Relaxed surfaces of Re2P (Pnma)

Miller indices refer to the conventional cell with roughly a = 5.5 Å, b = 2.9 Å, c = 10.0 Å. A slab's termination, or an adsorbate's site, needn't be the most stable one. Unless it was free, the lattice is the bulk crystal's, which may come from another functional.

A (101) slab (16 P and 32 Re atoms), relaxed in RPBE:
48
Lattice="5.9351 0 0 0 11.5827 0 0 0 24.3477" pbc="T T F"
P 5.202 11.556 7.445
P 3.694 8.529 7.544
Re 0.877 1.614 8.111
Re 3.574 1.613 8.119
P 5.208 3.716 8.165
P 2.235 3.826 8.153
Re 0.746 5.793 8.725
Re 3.697 5.856 8.695
Re 3.712 10.482 9.106
Re 0.739 10.55 9.18
Re 2.185 8.09 9.387
Re 5.224 8.064 9.388
Re 0.749 3.467 10.086
Re 3.712 3.489 10.056
Re 2.22 1.015 10.257
Re 5.198 1.064 10.277
Re 2.233 5.695 10.917
Re 5.185 5.677 10.887
P 0.74 7.736 11.244
P 3.703 7.765 11.168
Re 5.188 10.089 11.415
Re 2.234 10.095 11.466
P 5.205 2.537 12.13
P 0.73 0.154 12.218
P 3.722 0.194 12.174
P 2.214 2.497 12.174
Re 0.747 4.185 12.933
Re 3.702 4.179 12.882
P 5.195 6.537 13.104
P 2.233 6.509 13.18
Re 3.702 8.579 13.431
Re 0.75 8.597 13.461
Re 0.737 1.627 14.071
Re 3.715 1.676 14.09
Re 2.224 10.785 14.292
Re 5.186 10.807 14.262
Re 0.712 6.21 14.96
Re 3.75 6.183 14.96
Re 5.196 3.724 15.167
Re 2.223 3.792 15.242
Re 5.189 8.481 15.622
Re 2.238 8.417 15.653
Re 2.361 1.078 16.229
Re 5.058 1.077 16.237
P 3.7 10.448 16.195
P 0.727 10.558 16.183
P 2.241 5.745 16.804
P 0.733 2.717 16.902

A (101) slab with N added as an adsorbate (1 N, 16 P and 32 Re atoms), relaxed in RPBE with the first 32 atoms held:
49
Lattice="5.9351 0 0 0 11.5827 0 0 0 24.3477" pbc="T T F"
P 5.202 11.556 6.195
P 3.694 8.529 6.294
Re 0.877 1.614 6.861
Re 3.574 1.613 6.869
P 5.208 3.716 6.915
P 2.235 3.826 6.903
Re 3.697 5.856 7.445
Re 0.746 5.793 7.475
Re 0.739 10.55 7.93
Re 3.712 10.482 7.856
Re 2.185 8.09 8.137
Re 5.224 8.064 8.138
Re 0.749 3.467 8.836
Re 3.712 3.489 8.806
Re 2.22 1.015 9.007
Re 5.198 1.064 9.027
Re 5.185 5.677 9.637
Re 2.233 5.695 9.667
P 3.703 7.765 9.918
P 0.74 7.736 9.994
Re 2.234 10.095 10.216
Re 5.188 10.089 10.165
P 3.722 0.194 10.924
P 2.214 2.497 10.924
P 5.205 2.537 10.88
P 0.73 0.154 10.968
Re 3.702 4.179 11.632
Re 0.747 4.185 11.683
P 2.233 6.509 11.93
P 5.195 6.537 11.854
Re 0.75 8.597 12.211
Re 3.702 8.579 12.181
Re 0.733 1.641 12.799
Re 3.71 1.67 12.866
Re 2.203 10.794 13.082
Re 5.199 10.819 13.054
Re 0.705 6.188 13.703
Re 3.751 6.185 13.706
Re 5.205 3.722 13.908
Re 2.217 3.789 13.977
Re 2.198 8.361 14.413
Re 5.225 8.422 14.377
P 3.692 10.191 14.857
Re 5.141 1.136 15.018
Re 2.282 1.153 15.013
P 0.718 10.542 14.986
P 2.242 5.77 15.559
P 0.726 2.844 15.735
N 3.697 0.021 15.872
